Relaxed structures: P4/nmm LaOCl(001) on P4/nmm PrOI(001)

5 cells of LaOCl(001) on 5 of PrOI(001), with [1-20] along [120]; the film is strained by +0.1% and +0.1% in the plane and +0.1% along its normal. The learned potential PET-MAD placed the film on the substrate, for up to three pairs of terminations. DFT then relaxed up to 6 Å on each side of the interface, with the rest of the substrate held and the rest of the film rigid, and the same atoms of each slab alone.

The interface (30 Cl, 20 I, 30 La, 50 O and 20 Pr atoms), relaxed in r2SCAN+rVV10:
150
Lattice="4.1046 8.2093 0 -8.2093 4.1046 0 0 0 51.2" pbc="T T F"
I -6.155 4.103 6.644
I -2.05 4.103 6.644
I -6.155 8.208 6.644
I -2.05 8.208 6.644
I 2.054 8.208 6.644
Pr 0.004 2.047 8.581
Pr -4.101 6.152 8.581
Pr 0.004 6.152 8.581
Pr -4.101 10.256 8.581
Pr 0.004 10.256 8.581
O -2.05 2.049 9.789
O -8.205 4.103 9.79
O -4.1 4.103 9.79
O 0.004 4.103 9.79
O -6.154 6.154 9.789
O -2.05 6.154 9.789
O 2.055 6.154 9.789
O -4.1 8.208 9.79
O 0.004 8.208 9.79
O -2.05 10.258 9.789
Pr -6.157 4.105 11.007
Pr -2.052 4.105 11.007
Pr 2.052 4.105 11.007
Pr -2.052 8.209 11.007
Pr 2.052 8.209 11.007
I -4.105 2.052 12.885
I 0 2.052 12.885
I -4.105 6.157 12.885
I 0 6.157 12.885
I -4.105 10.262 12.885
I -6.157 4.105 16.007
I -2.052 4.105 16.007
I 2.052 4.105 16.007
I -2.052 8.209 16.007
I 2.052 8.209 16.007
Pr -4.105 2.052 17.885
Pr 0 2.052 17.885
Pr -4.105 6.157 17.885
Pr 0 6.157 17.885
Pr -4.105 10.262 17.885
O -2.051 2.05 19.073
O -4.104 4.101 19.059
O 0 4.105 19.069
O -6.16 6.156 19.06
O -2.049 6.159 19.06
O 2.051 6.16 19.075
O -4.106 8.213 19.061
O 0.003 8.211 19.074
O 4.102 8.207 19.074
O -2.053 10.261 19.069
Pr -6.156 4.105 20.245
Pr -2.053 4.106 20.245
Pr 2.053 4.103 20.246
Pr -2.053 8.209 20.246
Pr 2.053 8.21 20.253
I -4.107 6.153 22.064
I 0.028 2.045 22.153
I -4.093 2.084 22.151
I -0.031 6.167 22.157
I -4.11 10.233 22.16
Cl -1.646 2.999 25.518
Cl -7.325 3.819 25.517
Cl 1.709 5.404 25.524
Cl -0.817 8.674 25.526
Cl -4.07 6.259 25.615
La 1.266 2.56 26.916
La -4.483 3.381 26.916
La -1.2 5.842 26.916
La 2.085 8.304 26.912
La -3.66 9.124 26.916
O -0.382 1.328 28.118
O -3.252 1.733 28.119
O 0.033 4.199 28.124
O -2.84 4.606 28.135
O -5.718 5.02 28.134
O 3.319 6.668 28.119
O 0.449 7.072 28.12
O -2.425 7.485 28.137
O -5.304 7.899 28.136
O -2.019 10.357 28.124
La -1.61 2.968 29.333
La -7.356 3.791 29.333
La 1.676 5.432 29.333
La -4.072 6.253 29.335
La -0.787 8.714 29.333
Cl 1.265 2.558 30.669
Cl -4.482 3.379 30.669
Cl -1.198 5.842 30.669
Cl 2.085 8.305 30.669
Cl -3.661 9.126 30.669
Cl -1.609 2.968 32.472
Cl -7.356 3.789 32.472
Cl 1.675 5.431 32.472
Cl -4.072 6.252 32.472
Cl -0.788 8.714 32.472
La 1.263 2.558 33.806
La -4.483 3.379 33.806
La -1.2 5.842 33.806
La 2.084 8.305 33.806
La -3.663 9.125 33.806
O -0.38 1.327 35.017
O -3.251 1.737 35.019
O 0.033 4.2 35.019
O -2.843 4.611 35.017
O -5.714 5.021 35.019
O 3.316 6.663 35.019
O 0.441 7.074 35.017
O -2.43 7.484 35.019
O -5.306 7.895 35.017
O -2.022 10.358 35.017
La -1.609 2.971 36.229
La -7.356 3.792 36.229
La 1.674 5.433 36.229
La -4.072 6.254 36.229
La -0.789 8.717 36.229
Cl 1.265 2.558 37.563
Cl -4.482 3.379 37.563
Cl -1.198 5.842 37.563
Cl 2.085 8.305 37.563
Cl -3.661 9.126 37.563
Cl -1.609 2.968 39.366
Cl -7.356 3.789 39.366
Cl 1.675 5.431 39.366
Cl -4.072 6.252 39.366
Cl -0.788 8.714 39.366
La 1.266 2.56 40.717
La -4.48 3.381 40.717
La -1.197 5.844 40.717
La 2.087 8.307 40.717
La -3.659 9.128 40.717
O -0.375 1.328 41.923
O -3.247 1.737 41.923
O 0.037 4.2 41.923
O -2.838 4.611 41.923
O -5.71 5.021 41.923
O 3.32 6.663 41.923
O 0.446 7.074 41.923
O -2.426 7.484 41.923
O -5.301 7.895 41.923
O -2.017 10.358 41.923
La -1.606 2.971 43.133
La -7.353 3.792 43.133
La 1.677 5.434 43.133
La -4.069 6.255 43.133
La -0.785 8.718 43.133
Cl 1.267 2.558 44.546
Cl -4.479 3.378 44.546
Cl -1.196 5.841 44.546
Cl 2.088 8.304 44.546
Cl -3.659 9.125 44.546

The strained slab of P4/nmm LaOCl(001) alone (30 Cl, 30 La and 30 O atoms), relaxed in r2SCAN+rVV10:
90
Lattice="4.1046 8.2093 0 -8.2093 4.1046 0 0 0 33.6" pbc="T T F"
Cl -1.61 2.969 7.298
Cl -7.356 3.79 7.298
Cl 1.674 5.432 7.298
Cl -4.073 6.253 7.298
Cl -0.789 8.716 7.298
La 1.263 2.56 8.697
La -4.483 3.381 8.697
La -1.199 5.844 8.697
La 2.084 8.307 8.697
La -3.662 9.128 8.697
O -0.379 1.328 9.907
O -3.252 1.739 9.907
O 0.032 4.201 9.907
O -2.841 4.612 9.907
O -5.715 5.022 9.907
O 3.316 6.664 9.907
O 0.443 7.075 9.907
O -2.431 7.485 9.907
O -5.304 7.896 9.907
O -2.02 10.358 9.907
La -1.61 2.971 11.117
La -7.356 3.792 11.117
La 1.674 5.434 11.117
La -4.073 6.255 11.117
La -0.789 8.717 11.117
Cl 1.263 2.559 12.454
Cl -4.484 3.38 12.454
Cl -1.2 5.843 12.454
Cl 2.084 8.306 12.454
Cl -3.663 9.126 12.454
Cl -1.611 2.969 14.257
Cl -7.357 3.789 14.257
Cl 1.673 5.431 14.257
Cl -4.074 6.252 14.257
Cl -0.79 8.715 14.257
La 1.262 2.559 15.591
La -4.485 3.38 15.591
La -1.201 5.843 15.591
La 2.083 8.305 15.591
La -3.664 9.126 15.591
O -0.382 1.328 16.801
O -3.253 1.738 16.803
O 0.031 4.201 16.803
O -2.845 4.612 16.801
O -5.715 5.022 16.803
O 3.315 6.664 16.803
O 0.439 7.075 16.801
O -2.432 7.484 16.803
O -5.308 7.896 16.801
O -2.024 10.358 16.801
La -1.611 2.971 18.013
La -7.358 3.792 18.013
La 1.673 5.434 18.013
La -4.074 6.255 18.013
La -0.79 8.718 18.013
Cl 1.263 2.559 19.347
Cl -4.484 3.38 19.347
Cl -1.2 5.843 19.347
Cl 2.084 8.306 19.347
Cl -3.663 9.126 19.347
Cl -1.611 2.969 21.15
Cl -7.357 3.789 21.15
Cl 1.673 5.431 21.15
Cl -4.074 6.252 21.15
Cl -0.79 8.715 21.15
La 1.265 2.561 22.501
La -4.482 3.382 22.501
La -1.198 5.845 22.501
La 2.086 8.308 22.501
La -3.661 9.129 22.501
O -0.376 1.329 23.707
O -3.249 1.738 23.707
O 0.035 4.201 23.707
O -2.839 4.612 23.707
O -5.711 5.022 23.707
O 3.319 6.664 23.707
O 0.445 7.075 23.707
O -2.428 7.485 23.707
O -5.302 7.896 23.707
O -2.018 10.359 23.707
La -1.608 2.972 24.917
La -7.354 3.793 24.917
La 1.676 5.435 24.917
La -4.071 6.256 24.917
La -0.787 8.718 24.917
Cl 1.266 2.558 26.33
Cl -4.481 3.379 26.33
Cl -1.197 5.842 26.33
Cl 2.086 8.305 26.33
Cl -3.66 9.126 26.33
